Relaxed structures: Fddd Sc2S3(001) on Cmcm Gd3NbO7(100)

2 cells of Sc2S3(001) on 1 of Gd3NbO7(100), with [100] along [001]; the film is strained by +1.7% and +1.5% in the plane and −0.6% along its normal. The learned potential PET-MAD placed the film on the substrate, for up to three pairs of terminations. DFT then relaxed up to 6 Å on each side of the interface, with the rest of the substrate held and the rest of the film rigid, and the same atoms of each slab alone.

The interface (30 Gd, 10 Nb, 70 O, 48 S and 32 Sc atoms), relaxed in r2SCAN+rVV10:
190
Lattice="7.5122 0 0 0 10.5427 0 0 0 53.76" pbc="T T F"
Gd 1.875 3.152 7.436
Gd 5.632 7.391 7.437
O 3.874 3.9 7.641
O 7.394 3.902 7.64
O 0.123 6.66 7.66
O 3.631 6.656 7.657
O 1.874 1.576 8.759
O 5.633 8.964 8.76
Nb 0.005 5.275 8.944
Nb 3.759 5.271 8.943
O 1.88 4.631 9.093
O 5.636 5.907 9.089
O 5.634 1.145 9.284
O 1.879 9.396 9.287
Gd 3.755 0.001 9.415
Gd 0 10.541 9.415
O 3.944 3.967 10.541
O 7.324 3.966 10.539
O 0.185 6.569 10.55
O 3.57 6.57 10.548
Gd 1.878 2.901 10.774
Gd 5.634 7.641 10.775
Gd 5.635 2.582 10.928
Gd 1.879 7.958 10.93
O 0.342 1.282 11.268
O 3.411 1.282 11.268
O 4.099 9.261 11.269
O 7.168 9.26 11.27
Nb 0 0 12.734
Nb 3.756 0 12.734
O 5.634 0.698 12.734
O 5.634 3.838 12.734
O 1.878 3.906 12.734
Gd 0 5.271 12.734
Gd 3.756 5.271 12.734
O 5.634 6.637 12.734
O 1.878 6.705 12.734
O 1.878 9.845 12.734
O 0.239 1.304 14.194
O 3.517 1.304 14.194
O 3.995 9.238 14.194
O 7.274 9.238 14.194
Gd 5.634 2.444 14.459
Gd 1.878 8.098 14.459
Gd 1.878 2.827 14.724
Gd 5.634 7.716 14.724
O 3.995 3.967 14.989
O 7.274 3.967 14.989
O 0.239 6.576 14.989
O 3.517 6.576 14.989
Gd 0 0 16.449
Gd 3.756 0 16.449
O 1.878 1.433 16.449
O 5.634 1.366 16.449
O 1.878 4.574 16.449
Nb 0 5.271 16.449
Nb 3.756 5.271 16.449
O 5.634 5.969 16.449
O 5.634 9.11 16.449
O 1.878 9.177 16.449
O 3.995 3.967 17.909
O 7.274 3.967 17.909
O 0.239 6.576 17.909
O 3.517 6.576 17.909
Gd 1.878 2.827 18.174
Gd 5.634 7.716 18.174
Gd 5.634 2.444 18.439
Gd 1.878 8.098 18.439
O 0.239 1.304 18.704
O 3.517 1.304 18.704
O 3.995 9.238 18.704
O 7.274 9.238 18.704
Nb 0 0.001 20.147
Nb 3.756 -0.001 20.148
O 5.63 3.836 20.137
O 1.875 6.706 20.137
O 5.635 0.707 20.183
O 1.869 3.88 20.153
Gd 3.749 5.27 20.16
Gd 7.505 5.273 20.162
O 5.624 6.664 20.154
O 1.878 9.836 20.184
O 0.253 1.289 21.654
O 3.512 1.291 21.659
O 4.01 9.254 21.654
O 7.268 9.252 21.66
Gd 5.625 2.535 21.918
Gd 1.867 8.008 21.916
Gd 1.873 2.885 22.186
Gd 5.632 7.659 22.187
O 3.925 4.032 22.267
O 7.301 4.039 22.277
O 0.168 6.51 22.266
O 3.544 6.508 22.279
Gd 0.025 0 23.657
Gd 3.779 0 23.659
O 1.824 4.673 23.814
Nb 3.714 5.269 23.829
Nb 7.471 5.275 23.834
O 5.58 5.873 23.817
O 5.675 1.432 23.922
O 1.922 9.108 23.92
O 1.88 1.488 23.967
O 5.637 9.058 23.97
O 3.862 3.554 24.89
O 7.142 3.634 24.908
O 3.386 6.895 24.929
O 0.107 7.003 24.877
Sc 5.5 2.687 25.686
Gd 1.735 2.827 25.742
Gd 5.498 7.712 25.739
Sc 1.742 7.859 25.688
S 1.247 0.006 26.46
S 4.962 10.537 26.457
S 5.314 5.205 26.764
S 1.495 5.332 26.767
S 6.969 2.584 28.038
S 3.217 7.981 28.045
S 3.386 2.621 28.084
S 7.147 7.9 28.082
Sc 3.188 0.038 28.246
Sc 6.925 10.509 28.174
Sc 3.382 5.328 28.31
Sc 7.122 5.222 28.401
S 5.143 0.076 29.998
Sc 5.149 2.608 29.998
Sc 1.408 7.938 30
S 1.286 10.473 29.966
S 5.179 5.15 30.124
S 1.493 5.396 30.096
Sc 7.041 0.001 31.84
Sc 3.284 5.272 31.84
S 6.972 2.578 31.906
S 3.35 2.697 31.907
S 3.216 7.85 31.906
S 7.106 7.968 31.907
Sc 1.405 2.637 33.61
Sc 5.161 7.909 33.61
S 1.324 0.002 33.675
S 5.246 -0.001 33.675
Sc 5.16 2.636 33.737
S 1.49 5.271 33.675
S 5.08 5.273 33.675
Sc 1.404 7.908 33.737
S 7.108 2.579 35.443
S 3.211 2.699 35.441
S 3.352 7.85 35.443
S 6.967 7.97 35.441
Sc 7.04 0.003 35.507
Sc 3.284 5.275 35.507
Sc 1.406 2.637 37.32
Sc 5.162 7.909 37.32
S 1.332 0.064 37.388
S 1.477 5.213 37.388
S 5.088 5.335 37.388
S 5.233 10.484 37.388
Sc 3.283 0 39.089
Sc 7.039 5.271 39.089
Sc 7.039 0.001 39.22
S 3.203 2.636 39.153
S 7.123 2.635 39.155
Sc 3.283 5.273 39.22
S 3.367 7.907 39.155
S 6.959 7.908 39.153
S 1.472 0.06 40.923
S 1.335 5.214 40.921
S 5.228 5.332 40.923
S 5.092 10.485 40.921
Sc 1.407 2.636 40.986
Sc 5.164 7.908 40.986
Sc 3.283 0 42.733
Sc 7.039 5.272 42.733
S 3.225 2.563 42.856
S 7.096 2.713 42.857
S 6.982 7.834 42.856
S 3.34 7.984 42.857
S 5.134 0.016 44.578
S 1.378 5.288 44.578
S 5.184 5.254 44.578
S 1.428 10.525 44.578
Sc 1.401 2.637 44.711
Sc 5.158 2.637 44.669
Sc 1.402 7.909 44.669
Sc 5.157 7.908 44.711
Sc 3.281 0.001 46.161
Sc 7.038 5.273 46.161
S 3.295 2.44 46.423
S 7.021 2.833 46.422
S 7.051 7.711 46.423
S 3.265 8.105 46.422

The strained slab of Fddd Sc2S3(001) alone (48 S and 32 Sc atoms), relaxed in r2SCAN+rVV10:
80
Lattice="7.5122 0 0 0 10.5427 0 0 0 33.6" pbc="T T F"
S 5.072 0.194 6.798
S 5.113 5.083 6.798
S 1.316 5.465 6.798
S 1.357 10.355 6.798
Sc 5.092 2.639 7.045
Sc 1.336 7.91 7.045
Sc 6.97 0.003 8.502
Sc 3.215 5.274 8.502
Sc 3.215 0.003 8.551
S 3.247 2.622 8.637
S 6.938 2.655 8.637
Sc 6.971 5.274 8.551
S 3.182 7.926 8.636
S 7.003 7.893 8.637
S 5.155 0.075 10.357
S 5.031 5.203 10.357
S 1.399 5.346 10.357
S 1.275 10.474 10.357
Sc 5.093 2.639 10.488
Sc 1.337 7.91 10.488
Sc 6.972 0.003 12.226
Sc 3.216 5.275 12.226
S 6.903 2.581 12.292
S 3.282 2.7 12.293
S 3.147 7.852 12.292
S 7.038 7.971 12.293
Sc 1.336 2.64 13.996
Sc 5.092 7.911 13.996
S 1.255 0.004 14.06
S 5.178 0.002 14.06
Sc 5.092 2.639 14.123
S 1.422 5.273 14.06
S 5.011 5.276 14.06
Sc 1.336 7.91 14.123
S 7.04 2.581 15.828
S 3.142 2.702 15.826
S 3.284 7.853 15.828
S 6.898 7.973 15.826
Sc 6.972 0.006 15.893
Sc 3.216 5.277 15.893
Sc 1.338 2.64 17.706
Sc 5.094 7.911 17.706
S 1.263 0.067 17.773
S 1.408 5.215 17.773
S 5.019 5.338 17.773
S 5.164 10.487 17.773
Sc 3.214 0.002 19.474
S 3.135 2.639 19.538
S 7.055 2.638 19.54
Sc 6.97 5.274 19.474
S 3.299 7.91 19.54
S 6.891 7.91 19.538
Sc 6.97 0.004 19.605
Sc 3.214 5.275 19.605
S 1.403 0.063 21.308
S 1.267 5.216 21.306
S 5.159 5.335 21.308
S 5.023 10.488 21.306
Sc 1.339 2.639 21.372
Sc 5.095 7.91 21.372
Sc 3.215 0.003 23.119
Sc 6.971 5.274 23.119
S 3.157 2.566 23.241
S 7.027 2.716 23.242
S 6.913 7.837 23.241
S 3.271 7.987 23.242
S 5.066 0.019 24.963
S 1.31 5.29 24.963
S 5.116 5.256 24.963
S 1.36 10.528 24.963
Sc 1.333 2.64 25.096
Sc 5.09 2.64 25.054
Sc 1.334 7.911 25.054
Sc 5.089 7.911 25.096
Sc 3.213 0.004 26.546
Sc 6.969 5.276 26.546
S 3.227 2.443 26.808
S 6.953 2.836 26.807
S 6.983 7.714 26.808
S 3.197 8.107 26.807

The interface (30 Gd, 10 Nb, 70 O, 48 S and 32 Sc atoms), relaxed in r2SCAN+rVV10:
190
Lattice="7.5122 0 0 0 10.5427 0 0 0 53.76" pbc="T T F"
O 7.463 9.856 7.138
Gd 6.602 8.081 7.377
Gd 1.891 3.354 7.477
O 3.684 4.6 7.462
O 7.458 4.152 7.624
O 0.633 6.842 8.22
O 1.923 1.734 8.785
O 5.418 8.884 8.906
O 5.644 6.01 8.966
Gd 0.153 0.171 9.097
Nb 0.011 5.308 9.134
Nb 3.892 5.193 9.232
O 5.669 1.207 9.327
O 1.929 4.581 9.309
O 1.945 9.504 9.484
Gd 3.875 10.472 9.481
O 3.493 6.618 10.444
O 4.106 3.902 10.529
O 7.315 3.943 10.594
Gd 1.867 2.825 10.847
O 0.08 6.518 10.806
Gd 5.645 7.71 10.807
Gd 1.73 8.036 11.014
Gd 5.763 2.407 11.089
O 3.476 1.3 11.342
O 7.185 9.268 11.343
O 0.343 1.33 11.378
O 4.107 9.238 11.402
Nb 0 0 12.812
Nb 3.756 0 12.812
O 5.634 0.698 12.812
O 5.634 3.838 12.812
O 1.878 3.906 12.812
Gd 0 5.271 12.812
Gd 3.756 5.271 12.812
O 5.634 6.637 12.812
O 1.878 6.705 12.812
O 1.878 9.845 12.812
O 0.239 1.304 14.271
O 3.517 1.304 14.271
O 3.995 9.238 14.271
O 7.274 9.238 14.271
Gd 5.634 2.444 14.536
Gd 1.878 8.098 14.536
Gd 1.878 2.827 14.802
Gd 5.634 7.716 14.802
O 3.995 3.967 15.067
O 7.274 3.967 15.067
O 0.239 6.576 15.067
O 3.517 6.576 15.067
Gd 0 0 16.526
Gd 3.756 0 16.526
O 1.878 1.433 16.526
O 5.634 1.366 16.526
O 1.878 4.574 16.526
Nb 0 5.271 16.526
Nb 3.756 5.271 16.526
O 5.634 5.969 16.526
O 5.634 9.11 16.526
O 1.878 9.177 16.526
O 3.995 3.967 17.986
O 7.274 3.967 17.986
O 0.239 6.576 17.986
O 3.517 6.576 17.986
Gd 1.878 2.827 18.251
Gd 5.634 7.716 18.251
Gd 5.634 2.444 18.516
Gd 1.878 8.098 18.516
O 0.239 1.304 18.782
O 3.517 1.304 18.782
O 3.995 9.238 18.782
O 7.274 9.238 18.782
Gd 0.022 5.237 20.029
Nb 3.724 0.009 20.247
Nb 7.461 0.027 20.242
Gd 3.731 5.207 20.217
O 1.909 6.63 20.162
O 5.647 6.562 20.172
O 1.889 9.828 20.245
O 5.613 0.735 20.293
O 1.747 3.777 20.293
O 5.747 3.77 20.292
O 4.13 9.166 21.598
O 0.319 1.209 21.718
O 7.278 9.168 21.657
O 3.45 1.171 21.883
Gd 2.014 8.065 21.887
Gd 5.485 2.55 22.143
O 3.756 4.004 22.138
Gd 5.683 7.624 22.17
O 0.318 6.49 22.29
O 3.666 6.508 22.341
Gd 1.797 2.757 22.456
O 7.237 3.841 22.853
O 1.981 9.269 23.667
Gd 0.037 10.324 23.738
Nb 3.856 5.185 23.796
Nb 0.155 5.431 23.781
Gd 3.933 10.267 23.843
O 5.798 1.151 23.87
O 1.953 4.689 23.934
O 5.775 5.983 23.878
O 5.652 8.787 24.104
O 1.127 1.64 24.415
O 4.696 3.618 24.383
O 3.633 6.604 25.187
O 0.462 6.725 25.248
O 3.778 1.25 25.444
Sc 5.429 2.142 25.588
Gd 5.774 7.31 25.849
Gd 1.96 1.809 26.355
Sc 2.111 7.006 26.441
S 6.177 4.49 26.766
S 2.248 9.589 26.792
S 6.221 9.946 26.762
S 2.331 4.444 26.914
S 4.123 7.128 28.329
S 4.296 1.901 28.441
Sc 4.239 9.839 28.423
Sc 4.27 4.463 28.545
S 0.469 7.115 28.519
S 0.429 1.815 28.644
Sc 0.443 4.462 28.579
Sc 0.441 9.732 28.623
Sc 6.072 1.848 30.34
S 6.119 4.405 30.337
S 2.325 4.603 30.337
Sc 2.354 7.129 30.322
S 2.434 9.675 30.277
S 6.006 9.824 30.283
S 4.286 1.794 32.217
S 0.395 1.912 32.216
Sc 0.464 4.49 32.151
S 0.53 7.065 32.217
S 4.151 7.183 32.216
Sc 4.22 9.761 32.151
Sc 2.34 1.853 33.92
Sc 6.096 7.124 33.92
Sc 6.096 1.854 34.047
S 2.259 4.489 33.985
S 6.182 4.491 33.984
Sc 2.34 7.125 34.047
S 2.426 9.762 33.984
S 6.015 9.76 33.985
S 4.146 1.791 35.751
S 0.531 1.912 35.753
Sc 0.464 4.487 35.818
S 0.39 7.063 35.751
S 4.288 7.183 35.753
Sc 4.22 9.758 35.818
Sc 2.342 1.853 37.63
Sc 6.098 7.124 37.63
S 2.267 4.426 37.697
S 6.168 4.549 37.697
S 6.023 9.698 37.697
S 2.412 9.82 37.697
Sc 4.218 4.491 39.399
Sc 0.462 9.762 39.399
S 0.547 1.855 39.465
S 4.139 1.854 39.463
Sc 0.462 4.489 39.53
S 0.383 7.125 39.463
S 4.303 7.126 39.465
Sc 4.218 9.761 39.53
S 2.407 4.43 41.233
S 6.027 4.548 41.231
S 6.163 9.701 41.233
S 2.271 9.819 41.231
Sc 2.343 1.854 41.296
Sc 6.099 7.125 41.296
Sc 4.218 4.49 43.043
Sc 0.462 9.761 43.043
S 0.519 1.777 43.167
S 4.161 1.927 43.166
S 4.275 7.049 43.167
S 0.405 7.199 43.166
S 2.364 4.508 44.888
S 6.07 4.474 44.888
S 2.313 9.745 44.888
S 6.12 9.779 44.888
Sc 2.337 1.853 45.021
Sc 6.094 1.853 44.979
Sc 2.338 7.124 44.979
Sc 6.093 7.125 45.021
Sc 4.217 4.489 46.471
Sc 0.461 9.76 46.471
S 0.445 1.657 46.732
S 4.231 2.05 46.733
S 4.201 6.928 46.732
S 0.474 7.322 46.733

The interface (30 Gd, 10 Nb, 70 O, 48 S and 32 Sc atoms), relaxed in r2SCAN+rVV10:
190
Lattice="7.5122 0 0 0 10.5427 0 0 0 53.76" pbc="T T F"
Gd 1.883 7.858 6.791
Gd 1.874 3.069 6.895
O 3.886 3.815 7.078
O 7.38 3.822 7.073
O 0.397 6.562 7.134
O 3.361 6.551 7.123
O 1.871 1.453 8.18
Nb 3.816 5.159 8.388
Nb 7.456 5.162 8.391
O 1.882 9.184 8.41
O 5.632 9.16 8.396
O 1.878 4.507 8.539
O 5.635 5.748 8.534
O 5.635 1.259 8.687
Gd 3.902 10.514 8.831
Gd 7.367 10.515 8.831
O 0.206 6.558 9.941
O 3.548 6.56 9.937
O 7.34 3.948 10
O 3.928 3.95 10.003
Gd 5.634 7.624 10.007
Gd 1.879 2.866 10.205
Gd 5.634 2.575 10.401
Gd 1.879 7.939 10.425
O 0.304 1.277 10.686
O 3.45 1.277 10.685
O 4.032 9.232 10.698
O 7.236 9.232 10.697
Nb 0 0 12.157
Nb 3.756 0 12.157
O 5.634 0.698 12.157
O 5.634 3.838 12.157
O 1.878 3.906 12.157
Gd 0 5.271 12.157
Gd 3.756 5.271 12.157
O 5.634 6.637 12.157
O 1.878 6.705 12.157
O 1.878 9.845 12.157
O 0.239 1.304 13.616
O 3.517 1.304 13.616
O 3.995 9.238 13.616
O 7.274 9.238 13.616
Gd 5.634 2.444 13.881
Gd 1.878 8.098 13.881
Gd 1.878 2.827 14.147
Gd 5.634 7.716 14.147
O 3.995 3.967 14.412
O 7.274 3.967 14.412
O 0.239 6.576 14.412
O 3.517 6.576 14.412
Gd 0 0 15.871
Gd 3.756 0 15.871
O 1.878 1.433 15.871
O 5.634 1.366 15.871
O 1.878 4.574 15.871
Nb 0 5.271 15.871
Nb 3.756 5.271 15.871
O 5.634 5.969 15.871
O 5.634 9.11 15.871
O 1.878 9.177 15.871
O 3.995 3.967 17.331
O 7.274 3.967 17.331
O 0.239 6.576 17.331
O 3.517 6.576 17.331
Gd 1.878 2.827 17.596
Gd 5.634 7.716 17.596
Gd 5.634 2.444 17.862
Gd 1.878 8.098 17.862
O 0.239 1.304 18.127
O 3.517 1.304 18.127
O 3.995 9.238 18.127
O 7.274 9.238 18.127
Gd 3.723 5.283 19.345
O 1.82 6.646 19.493
O 5.668 6.601 19.542
Nb 3.775 0.017 19.573
O 5.646 0.687 19.61
O 2.005 3.802 19.645
O 1.882 9.827 19.603
Nb 0.023 10.535 19.566
O 5.455 3.755 19.681
Gd 0.037 5.187 19.692
O 4.004 9.165 21.04
O 7.21 9.206 21.006
O 0.268 1.237 21.124
O 3.508 1.245 21.078
Gd 1.835 7.944 21.308
Gd 5.735 2.503 21.454
O 3.536 6.248 21.471
Gd 5.654 7.637 21.536
O 7.446 3.929 21.587
O 0.178 6.501 21.745
Gd 1.932 2.792 21.858
O 4.148 3.601 22.756
Gd 3.613 10.374 22.997
Gd 0.052 10.476 23.016
O 5.572 5.964 23.116
O 1.753 9.178 23.067
Nb 3.582 5.555 23.228
O 1.863 4.696 23.332
Nb 7.463 5.213 23.318
O 5.49 1.156 23.429
O 1.953 1.282 23.477
O 5.775 8.926 23.573
O 3.433 7.195 24.011
O 6.776 3.652 24.086
Gd 4.937 2.849 24.724
O 0.042 6.332 24.773
Gd 5.55 7.313 24.965
O 4.233 5.024 25.289
S 7.004 2.459 27.049
Sc 3.375 5.233 26.986
S 3.271 2.636 27.133
S 3.46 7.821 27.129
S 7.099 8.145 27.172
Sc 7.09 0.037 27.399
Sc 5.169 2.646 28.834
S 1.491 5.268 28.826
S 5.143 5.264 28.834
Sc 1.536 7.875 28.8
Sc 1.42 2.702 28.851
Sc 5.223 7.874 28.936
S 1.421 0.048 28.951
S 5.243 10.522 28.973
S 3.345 2.716 30.65
S 7.195 7.976 30.65
S 7.011 2.574 30.651
Sc 3.317 5.259 30.696
S 3.291 7.825 30.664
Sc 7.094 0.006 30.791
Sc 5.207 2.637 32.514
Sc 1.45 7.908 32.514
S 5.272 0.062 32.581
S 5.138 5.215 32.58
S 1.516 5.333 32.581
S 1.382 10.486 32.58
Sc 3.327 0.002 34.284
S 3.412 2.635 34.348
S 7.002 2.638 34.348
Sc 7.083 5.273 34.284
S 3.246 7.909 34.348
S 7.168 7.907 34.348
Sc 7.082 0.001 34.411
Sc 3.326 5.273 34.411
S 5.133 0.064 36.115
S 5.274 5.215 36.117
S 1.377 5.335 36.115
S 1.518 10.486 36.117
Sc 5.206 2.64 36.181
Sc 1.45 7.911 36.181
Sc 3.328 0.002 37.994
Sc 7.085 5.273 37.994
S 3.399 2.578 38.061
S 7.01 2.7 38.061
S 7.155 7.849 38.061
S 3.254 7.971 38.061
S 1.533 0 39.829
S 5.125 0.001 39.827
Sc 1.449 2.636 39.762
S 1.369 5.273 39.827
S 5.29 5.272 39.829
Sc 5.205 7.907 39.762
Sc 5.205 2.637 39.894
Sc 1.449 7.909 39.894
S 3.258 2.579 41.595
S 7.15 2.697 41.596
S 7.014 7.85 41.595
S 3.394 7.968 41.596
Sc 3.33 0.001 41.66
Sc 7.086 5.272 41.66
Sc 1.449 2.636 43.407
Sc 5.205 7.908 43.407
S 1.506 0.078 43.531
S 1.391 5.199 43.529
S 5.262 5.349 43.531
S 5.148 10.47 43.529
Sc 7.08 0.002 45.343
S 7.106 2.618 45.252
S 3.3 2.652 45.251
Sc 3.324 5.273 45.343
S 3.35 7.89 45.252
S 7.056 7.924 45.251
Sc 3.323 0.002 45.385
Sc 7.08 5.273 45.385
Sc 1.448 2.638 46.834
Sc 5.204 7.909 46.834
S 1.431 0.198 47.096
S 1.461 5.076 47.096
S 5.187 5.469 47.096
S 5.217 10.348 47.096
